Pd4In3Sn2Sb (P3m1)

This crystal was modelled from Au4In3Sn2Sb (P3m1; itself a constructed crystal) by replacing Au by Pd.

Method
VASP relaxed the cell in r2SCAN, with PBE PAW potentials (Pd, In_d, Sn_d, Sb), a 500 eV cutoff, Gaussian smearing of 0.1 eV. A copy was also relaxed with PBEsol (VASP) and the machine-learned potential SevenNet-l3i5.

Computing times, on virtual CPUs of a shared Intel Xeon server
Method | k-points | One run
r2SCAN (VASP) | 8×8×2 | 3.3 min on 8 CPUs
PBEsol (VASP) | 8×8×2 | 3.7 min on 1 CPU
MS0 (VASP) | 8×8×2 | 8.1 min on 2 CPUs
SevenNet-l3i5 | n/a | 1 s on 1 CPU
One run is the wall time to compute the 10-atom cell from scratch, at fixed geometry with those k-points, plus any analysis of its bands, orbitals and charges, which differs between methods.

The density of states is a broadened average over interpolated bands, and can be 20% or more from the value at the Fermi level itself.

Properties
Property | r2SCAN | PBEsol | SevenNet-l3i5
Formation energy (eV/atom) | −0.431 | −0.428 | −0.410
Volume per atom (Å³) | 21.36 | 20.89 | 22.05
Bulk modulus (GPa) | n/a | n/a | 80
Density of states at E_F (states/eV per atom) | 0.33 | 0.34 | n/a

It has no band gap in r2SCAN.

Stability
At 0 K, SevenNet-l3i5 finds no imaginary vibration in a supercell of 40 atoms.

Structure
The crystal is trigonal, P3m1 (No. 156), with a = 4.283 Å, c = 13.448 Å. Its sites are In 1a (0, 0, 0.4226), 1a (0, 0, 0.7927), 1b (1/3, 2/3, 0.9201); Sn 1b (1/3, 2/3, 0.2907), 1c (2/3, 1/3, 0.1028); Sb 1c (2/3, 1/3, 0.6079); Pd 1a (0, 0, 0.0051), 1a (0, 0, 0.2103), 1b (1/3, 2/3, 0.5031), 1b (1/3, 2/3, 0.7064).